Relaxed structures from a DFT study of a Ge dangling bond (backed by two Ge and one O) near the interface of GeO2 on Ge(001)

They can include metastable forms and reference structures, such as a clean host or a free molecule. Learned potentials proposed many of the starting structures, and made any amorphous part.

A reaction's end (Ge124H7O63, net moment 1 μB), relaxed in r2SCAN:
194
Lattice="11.3532 0 0 0 11.3532 0 0.4811 -0.3806 28.5721" pbc="T T T"
O 5.011 4.829 0.102
H 4.363 9.268 0.056
O 5.801 0.56 0.586
O 3.163 2.831 0.814
O 8.576 8.23 0.784
H 11.144 5.434 1.019
Ge 7.219 1.368 1.311
Ge 2.036 7.434 1.281
Ge 9.762 9.472 1.305
Ge 1.97 1.654 1.43
Ge 4.284 4.03 1.507
Ge 10.184 4.361 1.527
Ge 3.867 9.167 1.48
Ge 7.451 7.112 1.656
Ge 0.197 8.399 2.647
Ge 8.609 11.191 2.646
Ge 2.949 5.636 2.744
Ge 3.054 11.182 2.693
Ge 0.184 2.754 2.751
Ge 5.919 2.791 2.824
Ge 5.736 8.358 2.855
Ge 8.743 5.598 3.022
Ge 4.488 1.262 4.149
Ge 10.072 1.27 4.084
Ge 1.522 9.886 4.138
Ge 1.553 4.204 4.189
Ge 7.188 9.867 4.166
Ge 7.258 4.175 4.311
Ge 4.396 6.913 4.275
Ge 10.216 7.054 4.259
Ge 3.022 2.732 5.527
Ge 8.708 2.698 5.596
Ge 2.959 8.432 5.573
Ge 8.678 8.467 5.564
Ge 0.114 11.263 5.583
Ge 0.2 5.594 5.677
Ge 5.813 5.552 5.709
Ge 5.852 11.265 5.652
Ge 1.568 1.344 6.962
Ge 10.099 4.152 7.024
Ge 7.269 7.039 7.005
Ge 4.397 9.834 7.009
Ge 10.065 9.859 7.039
Ge 7.282 1.321 7.052
Ge 4.394 4.111 7.063
Ge 1.601 7.019 7.067
Ge 2.975 -0.079 8.391
Ge 0.179 2.749 8.43
Ge 8.667 5.597 8.405
Ge 5.836 8.431 8.433
Ge 11.494 8.427 8.445
Ge 8.674 -0.086 8.487
Ge 5.846 2.724 8.462
Ge 3.003 5.577 8.472
Ge 4.387 1.312 9.844
Ge 7.258 4.197 9.836
Ge 1.583 9.855 9.83
Ge 10.119 1.344 9.87
Ge 1.572 4.159 9.885
Ge 4.439 7.004 9.868
Ge 10.067 6.998 9.857
Ge 7.231 9.847 9.886
Ge 8.7 2.811 11.241
Ge 0.191 -0.091 11.264
Ge 5.768 -0.102 11.279
Ge 3.011 2.74 11.295
Ge 5.833 5.568 11.284
Ge 11.488 5.585 11.275
Ge 8.653 8.415 11.29
Ge 3.01 8.45 11.252
Ge 7.193 1.417 12.562
Ge 1.58 7.023 12.636
Ge 1.615 1.293 12.716
Ge 4.411 4.172 12.735
Ge 10.101 4.182 12.741
Ge 7.214 6.995 12.708
Ge 10.12 9.847 12.661
Ge 4.372 9.846 12.763
Ge 8.621 0 13.875
Ge 5.84 2.735 14.137
Ge 11.572 2.728 14.104
Ge 2.951 5.615 14.094
Ge 8.655 5.62 14.132
Ge 5.771 8.384 14.149
Ge 11.573 8.425 14.097
Ge 2.979 -0.093 14.253
Ge 7.298 9.901 15.295
Ge 10.061 1.279 15.367
Ge 7.253 4.185 15.548
Ge 10.139 7.021 15.508
Ge 4.5 1.279 15.642
Ge 1.615 4.165 15.551
Ge 4.259 7.029 15.621
Ge 1.538 9.813 15.701
Ge 9.139 8.979 16.547
Ge 10.869 10.788 16.719
Ge 8.946 2.917 16.778
Ge 6.012 -0.203 16.889
Ge 3.33 3.029 16.942
Ge 5.631 5.452 16.874
Ge 11.322 5.395 16.955
Ge 2.933 8.445 17.247
O 10.076 4.178 17.282
O 4.547 4.198 17.539
H 6.895 0.646 17.801
O 6.396 6.408 18.167
O 8.385 8.81 18.159
O 10.792 0.167 18.35
O 8.489 2.155 18.315
O 2.571 2.388 18.415
Ge 4.713 9.712 18.37
O 2.026 7.504 18.517
H 1.925 5.036 18.616
H 2.65 5.174 18.701
O 3.975 11.061 19.248
O 10.668 7.486 19.329
O 6.782 3.889 19.572
O 5.492 8.707 19.622
Ge 6.348 7.187 19.736
Ge 9.178 8.383 19.653
O 1.082 9.765 19.74
Ge 8.278 2.989 19.827
Ge 0.939 8.025 19.795
Ge 11.034 10.803 19.915
Ge 2.624 2.878 20.092
O 9.678 3.959 20.175
O 3.895 4.043 20.351
O 7.95 7.438 20.439
O 1.149 3.682 20.534
O 9.678 9.839 20.5
Ge 5.548 4.363 20.738
Ge 3.988 0.178 20.916
O 5.619 6.1 20.917
O 11.417 0.761 20.964
O 2.831 1.463 21.088
O 8.068 1.857 21.14
O 5.607 0.69 21.333
Ge 10.973 3.856 21.34
O 1.264 7.554 21.448
O 3.536 10.159 21.88
Ge 6.611 1.877 22.115
O 10.903 5.409 22.086
O 5.963 3.507 22.21
O 10.666 2.741 22.644
O 5.717 8.37 22.579
Ge 11.201 1.082 22.668
Ge 0.448 6.714 22.767
Ge 4.453 9.454 23.178
O 10.027 -0.036 23.253
O 3.403 2.792 23.573
O 10.474 7.55 23.603
O 1.26 0.947 23.694
O 7.036 1.471 23.74
O 7.736 6.398 23.714
Ge 6.144 7.145 23.786
O 1.73 6.231 23.861
H 3.921 3.506 23.966
O 4.699 6.11 23.972
O 3.254 8.597 24.113
O 5.047 10.799 24.13
Ge 3.207 6.906 24.547
Ge 2.106 2.199 24.577
Ge 9.272 6.718 24.607
Ge 6.579 0.062 24.654
O 7.936 10.307 24.665
Ge 9.534 -0.313 24.915
O 1.027 3.532 24.89
O 10.079 5.242 25.101
O 6.051 8.219 25.181
O 10.523 9.758 25.54
H 9.516 0.935 25.772
O 2.828 1.476 25.995
Ge 11.263 4.294 25.978
O 8.766 7.625 26.032
O 6.417 0.663 26.29
O 3.096 6.675 26.278
Ge 7.122 8.011 26.533
O 1.733 10.144 26.499
O 10.39 2.995 26.783
O 0.46 7.701 26.912
Ge 11.545 9.421 26.888
Ge 2.668 0.132 27.08
O 0.876 5.081 27.218
O 6.413 6.604 27.28
Ge 1.75 6.608 27.427
O 6.93 9.45 27.51
O 4.208 10.76 27.487
O 8.129 4.349 27.646
Ge 5.949 10.926 27.562
Ge 9.367 3.222 28.204
Ge 6.96 5.407 28.438
O 10.809 9.909 28.404
O 1.78 0.66 28.492
O 8.611 1.65 28.51

A reaction's end (Ge124H7O63, net moment 1 μB), relaxed in r2SCAN:
194
Lattice="11.3532 0 0 0 11.3532 0 0.4811 -0.3806 28.5721" pbc="T T T"
O 5.011 4.809 0.102
H 4.348 9.263 0.052
O 5.782 0.572 0.589
O 3.16 2.817 0.816
O 8.575 8.219 0.782
H 11.148 5.416 1.019
Ge 7.211 1.365 1.309
Ge 2.026 7.43 1.28
Ge 9.756 9.466 1.305
Ge 1.965 1.641 1.428
Ge 4.28 4.016 1.507
Ge 10.181 4.348 1.525
Ge 3.861 9.156 1.478
Ge 7.452 7.1 1.653
Ge 0.191 8.389 2.649
Ge 8.6 11.18 2.642
Ge 0.179 2.736 2.748
Ge 2.941 5.624 2.737
Ge 3.051 11.168 2.69
Ge 5.915 2.78 2.828
Ge 5.734 8.343 2.848
Ge 8.742 5.584 3.02
Ge 4.488 1.241 4.147
Ge 10.07 1.248 4.081
Ge 1.524 9.869 4.138
Ge 1.553 4.184 4.183
Ge 7.187 9.846 4.162
Ge 7.262 4.157 4.312
Ge 4.399 6.893 4.266
Ge 10.218 7.034 4.258
Ge 3.022 2.71 5.523
Ge 8.711 2.675 5.593
Ge 2.965 8.41 5.566
Ge 8.678 8.444 5.56
Ge 0.114 11.242 5.581
Ge 5.853 11.24 5.648
Ge 5.814 5.531 5.706
Ge 0.204 5.568 5.674
Ge 1.569 1.32 6.958
Ge 7.288 1.291 7.047
Ge 10.107 4.122 7.021
Ge 7.273 7.012 7.003
Ge 4.403 9.807 7.008
Ge 10.07 9.829 7.034
Ge 4.401 4.08 7.057
Ge 1.618 6.986 7.057
Ge 2.979 -0.104 8.384
Ge 0.184 2.718 8.434
Ge 8.672 5.563 8.398
Ge 0.155 8.391 8.426
Ge 5.842 8.404 8.434
Ge 5.851 2.687 8.457
Ge 3.017 5.545 8.47
Ge 8.681 11.238 8.483
Ge 4.389 1.28 9.847
Ge 7.27 4.151 9.826
Ge 10.085 6.96 9.836
Ge 1.593 9.817 9.811
Ge 10.127 1.303 9.874
Ge 1.586 4.125 9.884
Ge 4.458 6.964 9.87
Ge 7.24 9.82 9.887
Ge 8.701 2.765 11.244
Ge 3.019 8.415 11.236
Ge 0.206 -0.144 11.255
Ge 5.768 -0.142 11.288
Ge 3.023 2.713 11.306
Ge 5.871 5.534 11.279
Ge 11.492 5.545 11.264
Ge 8.687 8.387 11.264
Ge 7.184 1.379 12.578
Ge 1.576 7.003 12.612
Ge 1.629 1.231 12.704
Ge 4.445 4.149 12.731
Ge 10.121 4.126 12.734
Ge 7.267 6.964 12.689
Ge 10.137 9.801 12.666
Ge 4.375 9.78 12.772
Ge 8.616 -0.06 13.866
Ge 2.925 5.564 14.037
Ge 11.557 2.627 14.087
Ge 8.713 5.601 14.126
Ge 5.8 8.296 14.128
Ge 11.587 8.382 14.119
Ge 5.849 2.716 14.165
Ge 2.994 -0.144 14.25
Ge 7.321 9.801 15.277
Ge 10.015 1.237 15.36
Ge 1.64 4.059 15.465
Ge 7.279 4.202 15.536
Ge 4.516 1.211 15.641
Ge 10.2 6.949 15.554
Ge 1.533 9.804 15.716
Ge 3.828 6.677 16.027
Ge 9.172 8.926 16.569
Ge 10.86 10.78 16.715
Ge 8.937 2.898 16.785
Ge 3.369 2.976 16.933
Ge 11.386 5.242 16.872
Ge 6.06 11.094 16.861
Ge 5.66 5.38 16.955
H 2.93 5.76 16.963
O 10.128 4.077 17.312
Ge 2.885 8.512 17.364
O 4.768 3.923 17.517
H 6.954 0.607 17.746
H 0.604 5.671 18.208
O 6.38 6.402 18.23
O 8.381 8.804 18.167
O 10.802 0.205 18.325
O 8.453 2.175 18.337
O 2.457 2.538 18.394
Ge 4.731 9.75 18.389
O 2.063 7.58 18.7
O 4.014 -0.218 19.237
O 10.67 7.592 19.421
O 6.821 3.971 19.619
O 5.491 8.743 19.647
Ge 9.162 8.464 19.692
Ge 8.294 3.033 19.844
Ge 6.351 7.226 19.78
O 1.063 9.87 19.832
Ge 0.93 8.129 19.916
Ge 11.003 10.899 19.921
Ge 2.629 2.983 20.076
O 9.715 3.983 20.16
O 3.911 4.154 20.243
O 7.944 7.514 20.486
O 9.617 9.964 20.487
O 1.199 3.827 20.584
Ge 5.546 4.42 20.747
Ge 3.995 0.246 20.908
O 11.363 0.885 20.947
O 5.642 6.15 20.983
O 2.861 1.558 21.055
O 8.074 1.93 21.183
O 5.62 0.716 21.349
Ge 10.991 3.938 21.346
O 1.24 7.683 21.574
O 3.522 10.23 21.87
Ge 6.599 1.925 22.13
O 10.876 5.499 22.073
O 5.892 3.53 22.214
O 5.696 8.422 22.592
Ge 11.186 1.163 22.667
O 10.689 2.835 22.664
Ge 0.413 6.772 22.827
Ge 4.423 9.507 23.173
O 10.021 0.035 23.254
O 3.403 2.829 23.585
O 1.26 0.994 23.668
O 7.701 6.425 23.735
O 10.431 7.592 23.657
O 7.004 1.526 23.762
Ge 6.113 7.187 23.792
O 1.69 6.266 23.919
H 3.93 3.531 23.986
O 4.666 6.156 23.976
O 3.223 8.641 24.101
O 5.019 10.839 24.14
Ge 2.103 2.23 24.577
Ge 9.234 6.735 24.636
Ge 3.18 6.956 24.561
O 7.918 10.35 24.64
Ge 6.557 0.098 24.655
Ge 9.512 -0.267 24.909
O 1.026 3.56 24.904
O 10.056 5.256 25.103
O 6.026 8.249 25.198
O 10.486 9.797 25.548
H 9.484 0.975 25.772
O 2.817 1.49 25.991
Ge 11.249 4.316 25.981
O 8.735 7.634 26.067
O 6.405 0.676 26.301
O 3.086 6.736 26.296
O 1.707 10.166 26.483
Ge 7.088 8.018 26.553
O 10.386 3.008 26.782
O 11.789 7.726 26.909
Ge 11.52 9.446 26.884
Ge 2.653 0.143 27.071
O 0.859 5.111 27.219
O 6.38 6.607 27.295
Ge 1.728 6.639 27.429
O 6.91 9.46 27.527
O 4.189 10.764 27.484
O 8.124 4.355 27.639
Ge 5.929 10.936 27.566
Ge 9.358 3.224 28.201
Ge 6.949 5.402 28.437
O 10.798 9.921 28.412
O 1.767 0.663 28.488
O 8.599 1.653 28.506

A reaction's end (Ge124H7O63, net moment 1 μB), relaxed in r2SCAN:
194
Lattice="11.3532 0 0 0 11.3532 0 0.4811 -0.3806 28.5721" pbc="T T T"
O 5.003 4.825 0.109
H 4.336 9.295 0.058
O 5.784 0.572 0.568
O 3.147 2.836 0.821
O 8.567 8.24 0.787
H 11.129 5.443 1.018
Ge 7.201 1.371 1.305
Ge 2.029 7.439 1.286
Ge 9.755 9.477 1.32
Ge 1.958 1.657 1.439
Ge 4.271 4.032 1.514
Ge 10.17 4.37 1.528
Ge 3.853 9.179 1.485
Ge 7.442 7.12 1.655
Ge 8.593 11.199 2.647
Ge 2.938 5.642 2.749
Ge 0.187 8.4 2.655
Ge 3.04 11.188 2.704
Ge 0.169 2.762 2.752
Ge 5.905 2.792 2.827
Ge 5.725 8.366 2.854
Ge 8.73 5.606 3.023
Ge 10.056 1.279 4.085
Ge 1.508 9.891 4.145
Ge 4.474 1.268 4.157
Ge 1.539 4.211 4.191
Ge 7.173 9.874 4.168
Ge 7.244 4.181 4.311
Ge 4.385 6.923 4.276
Ge 10.202 7.059 4.264
Ge 3.007 2.741 5.532
Ge 8.693 2.707 5.598
Ge 2.946 8.439 5.577
Ge 8.664 8.476 5.566
Ge 0.098 11.272 5.585
Ge 0.186 5.6 5.68
Ge 5.8 5.561 5.71
Ge 5.839 11.271 5.656
Ge 1.551 1.353 6.965
Ge 10.084 4.161 7.026
Ge 7.254 7.048 7.007
Ge 4.383 9.842 7.013
Ge 10.049 9.869 7.041
Ge 7.268 1.331 7.054
Ge 4.378 4.122 7.065
Ge 1.587 7.026 7.069
Ge 2.962 -0.069 8.392
Ge 0.162 2.759 8.433
Ge 8.654 5.608 8.406
Ge 5.821 8.441 8.437
Ge 11.48 8.436 8.444
Ge 8.659 -0.075 8.49
Ge 5.831 2.735 8.461
Ge 2.987 5.587 8.476
Ge 4.374 1.324 9.844
Ge 7.242 4.209 9.833
Ge 1.568 9.866 9.828
Ge 10.099 1.358 9.875
Ge 1.556 4.167 9.889
Ge 4.42 7.017 9.872
Ge 10.053 7.01 9.857
Ge 7.216 9.859 9.888
Ge 8.677 2.826 11.246
Ge 5.754 -0.087 11.282
Ge 11.532 -0.079 11.259
Ge 2.997 2.748 11.297
Ge 5.816 5.578 11.28
Ge 11.472 5.597 11.276
Ge 8.64 8.428 11.289
Ge 2.994 8.467 11.256
Ge 7.167 1.438 12.575
Ge 1.563 7.037 12.635
Ge 1.604 1.298 12.717
Ge 4.397 4.182 12.734
Ge 10.079 4.2 12.742
Ge 7.194 7.009 12.701
Ge 10.106 9.865 12.654
Ge 4.355 9.868 12.768
Ge 8.614 0.023 13.869
Ge 11.557 2.738 14.089
Ge 2.945 5.632 14.085
Ge 8.625 5.636 14.132
Ge 5.761 8.404 14.14
Ge 11.553 8.443 14.09
Ge 5.806 2.749 14.161
Ge 2.963 -0.078 14.273
Ge 7.288 9.924 15.28
Ge 10.057 1.296 15.364
Ge 1.605 4.175 15.527
Ge 10.109 7.049 15.493
Ge 7.228 4.202 15.559
Ge 4.254 7.045 15.609
Ge 4.465 1.3 15.69
Ge 1.523 9.809 15.707
Ge 9.124 9.012 16.547
Ge 10.87 10.81 16.724
Ge 8.945 2.944 16.761
Ge 6.002 -0.201 16.887
Ge 11.316 5.421 16.891
Ge 5.609 5.478 16.887
Ge 3.275 3.072 16.989
Ge 2.918 8.42 17.247
O 10.061 4.221 17.26
O 4.485 4.26 17.548
H 6.881 0.632 17.818
O 6.367 6.433 18.186
O 8.348 8.875 18.153
O 8.499 2.174 18.297
O 10.841 0.192 18.355
Ge 4.705 9.697 18.352
O 2.416 2.582 18.476
O 2.042 7.433 18.512
O 3.99 11.073 19.217
H 0.499 5.512 19.262
O 10.636 7.545 19.252
O 6.88 3.954 19.594
Ge 9.165 8.446 19.633
O 5.475 8.722 19.635
H 1.096 5.386 19.694
O 1.111 9.727 19.692
Ge 8.351 3 19.819
Ge 6.35 7.211 19.756
Ge 0.924 7.987 19.76
Ge 11.095 10.803 19.909
O 9.833 3.863 20.141
Ge 2.681 2.909 20.176
O 3.947 4.103 20.289
O 7.958 7.489 20.435
O 9.706 9.88 20.488
Ge 5.598 4.379 20.733
Ge 4.072 0.147 20.893
O 11.528 0.73 20.981
O 1.3 3.611 20.953
O 5.676 6.11 20.959
O 2.992 1.48 21.107
O 8.116 1.864 21.122
O 5.71 0.6 21.31
Ge 10.996 3.807 21.445
O 1.188 7.539 21.433
O 3.568 10.143 21.85
Ge 6.654 1.846 22.084
O 5.956 3.454 22.176
O 10.845 5.37 22.16
O 5.722 8.364 22.576
Ge 11.24 1.04 22.679
O 10.576 2.656 22.685
Ge 0.403 6.707 22.774
O 10.12 -0.144 23.244
Ge 4.461 9.452 23.172
O 3.436 2.839 23.619
O 10.437 7.553 23.61
O 1.313 0.967 23.688
O 7.067 1.46 23.717
O 7.714 6.374 23.719
Ge 6.127 7.131 23.78
O 1.703 6.252 23.86
H 3.939 3.555 24.024
O 4.673 6.107 23.96
O 3.248 8.605 24.099
O 5.051 10.804 24.116
Ge 3.187 6.916 24.538
Ge 6.59 0.059 24.634
Ge 2.119 2.235 24.584
Ge 9.245 6.71 24.615
O 7.939 10.295 24.632
O 0.999 3.543 24.867
Ge 9.543 11.011 24.889
O 10.06 5.244 25.12
O 6.027 8.208 25.174
O 10.469 9.725 25.595
H 9.528 0.94 25.697
O 2.807 1.525 26.027
Ge 11.254 4.297 25.98
O 8.731 7.605 26.043
O 6.429 0.66 26.271
O 3.087 6.686 26.27
Ge 7.09 8.005 26.533
O 1.699 10.19 26.47
O 10.387 2.998 26.791
O 0.466 7.714 26.938
Ge 11.541 9.432 26.91
Ge 2.655 0.153 27.077
O 0.877 5.084 27.213
O 6.377 6.607 27.293
Ge 1.75 6.61 27.431
O 6.906 9.451 27.5
O 4.197 10.768 27.454
Ge 5.937 10.935 27.544
O 8.116 4.356 27.644
Ge 9.354 3.23 28.204
Ge 6.946 5.41 28.442
O 10.829 9.922 28.436
O 1.775 0.648 28.506
O 8.599 1.658 28.511

A reaction's end (Ge124H7O63, net moment 1 μB), relaxed in r2SCAN:
194
Lattice="11.3532 0 0 0 11.3532 0 0.4811 -0.3806 28.5721" pbc="T T T"
O 5.007 4.813 0.108
H 4.348 9.279 0.058
O 5.78 0.567 0.58
O 3.155 2.819 0.821
O 8.571 8.223 0.786
H 11.14 5.42 1.017
Ge 7.204 1.363 1.309
Ge 2.027 7.431 1.278
Ge 9.755 9.468 1.308
Ge 1.964 1.643 1.442
Ge 4.275 4.019 1.513
Ge 10.177 4.351 1.529
Ge 3.859 9.163 1.484
Ge 7.447 7.105 1.658
Ge 8.597 11.184 2.646
Ge 2.939 5.629 2.742
Ge 0.19 8.391 2.65
Ge 3.049 11.172 2.704
Ge 0.175 2.743 2.756
Ge 5.911 2.781 2.831
Ge 5.73 8.349 2.856
Ge 8.739 5.589 3.024
Ge 10.065 1.255 4.087
Ge 1.518 9.872 4.146
Ge 4.486 1.248 4.158
Ge 1.549 4.192 4.191
Ge 7.183 9.854 4.169
Ge 7.256 4.162 4.315
Ge 4.391 6.9 4.274
Ge 10.214 7.04 4.263
Ge 3.018 2.719 5.532
Ge 8.705 2.682 5.6
Ge 2.957 8.415 5.578
Ge 8.675 8.453 5.567
Ge 0.109 11.248 5.587
Ge 5.809 5.539 5.71
Ge 0.199 5.578 5.684
Ge 5.851 11.249 5.659
Ge 1.566 1.327 6.965
Ge 10.1 4.131 7.029
Ge 7.269 7.021 7.008
Ge 4.398 9.815 7.016
Ge 10.065 9.84 7.043
Ge 7.283 1.303 7.058
Ge 4.393 4.095 7.066
Ge 1.604 6.999 7.074
Ge 2.974 -0.098 8.393
Ge 0.179 2.726 8.438
Ge 8.667 5.576 8.408
Ge 0.142 8.405 8.447
Ge 5.838 8.412 8.441
Ge 8.676 -0.106 8.494
Ge 5.846 2.706 8.463
Ge 3.008 5.558 8.483
Ge 4.39 1.292 9.845
Ge 7.261 4.173 9.837
Ge 1.586 9.831 9.83
Ge 10.124 1.316 9.882
Ge 1.575 4.135 9.892
Ge 4.448 6.983 9.881
Ge 10.071 6.973 9.859
Ge 7.237 9.825 9.894
Ge 8.701 2.787 11.244
Ge 0.196 -0.13 11.274
Ge 5.772 -0.12 11.281
Ge 3.015 2.714 11.301
Ge 5.849 5.546 11.295
Ge 11.491 5.562 11.279
Ge 3.016 8.433 11.258
Ge 8.661 8.387 11.295
Ge 7.197 1.393 12.57
Ge 1.584 7.005 12.636
Ge 1.624 1.253 12.716
Ge 4.419 4.149 12.734
Ge 10.1 4.158 12.742
Ge 7.235 6.966 12.726
Ge 10.128 9.805 12.677
Ge 4.38 9.83 12.768
Ge 8.624 -0.037 13.875
Ge 5.847 2.72 14.144
Ge 11.568 2.683 14.079
Ge 2.964 5.6 14.083
Ge 5.782 8.364 14.145
Ge 11.581 8.382 14.126
Ge 8.679 5.6 14.162
Ge 2.99 -0.12 14.273
Ge 7.317 9.86 15.303
Ge 10.063 1.238 15.359
Ge 1.626 4.115 15.49
Ge 7.259 4.161 15.564
Ge 4.274 7.015 15.617
Ge 10.18 6.961 15.57
Ge 4.518 1.26 15.655
Ge 1.558 9.77 15.726
Ge 9.166 8.947 16.568
Ge 10.892 10.765 16.72
Ge 8.945 2.868 16.772
Ge 3.332 3.034 16.919
Ge 11.352 5.256 16.895
Ge 5.641 5.454 16.882
Ge 6.029 11.121 16.893
O 10.097 4.08 17.307
Ge 2.955 8.393 17.282
O 4.493 4.249 17.524
H 6.913 0.614 17.806
H 0.582 5.607 18.243
O 6.385 6.43 18.179
O 8.395 8.844 18.177
O 10.81 0.168 18.341
O 8.468 2.135 18.321
O 2.514 2.484 18.394
Ge 4.714 9.714 18.386
O 2.09 7.415 18.569
O 3.969 11.081 19.239
O 10.681 7.51 19.292
O 6.76 3.89 19.55
O 5.539 8.747 19.639
Ge 6.379 7.216 19.746
Ge 9.205 8.409 19.661
O 1.123 9.741 19.651
Ge 8.266 3.002 19.814
Ge 0.957 8.005 19.784
Ge 11.094 10.795 19.896
Ge 2.627 2.973 20.067
O 9.662 3.981 20.158
O 3.871 4.175 20.288
O 7.982 7.462 20.448
O 1.152 3.784 20.499
O 9.736 9.851 20.511
Ge 5.535 4.397 20.714
Ge 3.986 0.229 20.9
O 5.691 6.122 20.947
O 11.522 0.728 20.959
H 3.557 7.449 21.021
O 2.888 1.567 21.064
O 8.062 1.898 21.152
O 5.62 0.685 21.324
Ge 10.969 3.888 21.311
O 1.175 7.626 21.478
O 3.503 10.232 21.884
Ge 6.593 1.9 22.106
O 10.866 5.424 22.092
O 5.9 3.51 22.179
Ge 11.242 1.083 22.646
O 10.694 2.737 22.588
O 5.696 8.417 22.583
Ge 0.395 6.736 22.78
O 10.059 -0.028 23.231
Ge 4.42 9.499 23.169
O 3.404 2.834 23.606
O 10.425 7.564 23.621
O 1.288 0.968 23.691
O 7.001 1.512 23.74
O 7.694 6.412 23.718
Ge 6.109 7.176 23.779
O 1.692 6.261 23.862
H 3.918 3.548 24.003
O 4.66 6.145 23.95
O 3.219 8.633 24.096
O 5.023 10.827 24.138
Ge 3.172 6.942 24.532
Ge 6.563 0.089 24.644
Ge 2.1 2.231 24.591
Ge 9.228 6.722 24.617
O 7.924 10.34 24.619
Ge 9.524 -0.289 24.884
O 0.99 3.545 24.878
O 10.04 5.245 25.102
O 6.019 8.232 25.188
O 10.475 9.774 25.553
H 9.503 0.969 25.726
O 2.8 1.517 26.025
Ge 11.236 4.307 25.976
O 8.729 7.624 26.046
O 6.416 0.67 26.289
O 3.074 6.706 26.265
Ge 7.085 8.01 26.541
O 1.697 10.182 26.474
O 10.378 3.002 26.787
O 11.797 7.724 26.906
Ge 11.521 9.444 26.884
Ge 2.65 0.147 27.08
O 0.854 5.102 27.207
O 6.379 6.605 27.294
Ge 1.731 6.627 27.417
O 6.908 9.455 27.511
O 4.191 10.764 27.466
O 8.12 4.354 27.646
Ge 5.931 10.934 27.555
Ge 9.353 3.222 28.207
Ge 6.946 5.404 28.442
O 10.801 9.916 28.414
O 1.77 0.643 28.509
O 8.595 1.651 28.511
